Relaxed structures from a DFT study of the gas-phase oxidative addition Ni(CO)3 + HCl → NiHCl(CO)3

They can include metastable forms and fragments. Learned potentials proposed many of the starting structures.

A free molecule (3 C, 1 Cl, 1 H, 1 Ni and 3 O atoms, singlet), relaxed in ωB97X-D3(BJ):
9
pbc="F F F"
Ni -0.004 0.005 0.003
C -0.102 -1.163 1.462
O -0.127 -1.901 2.317
C -1.302 -0.086 -1.342
O -2.054 -0.17 -2.18
C 1.174 1.456 0.058
O 1.921 2.303 0.065
Cl 1.424 -1.284 -1.102
H -0.93 0.84 0.718
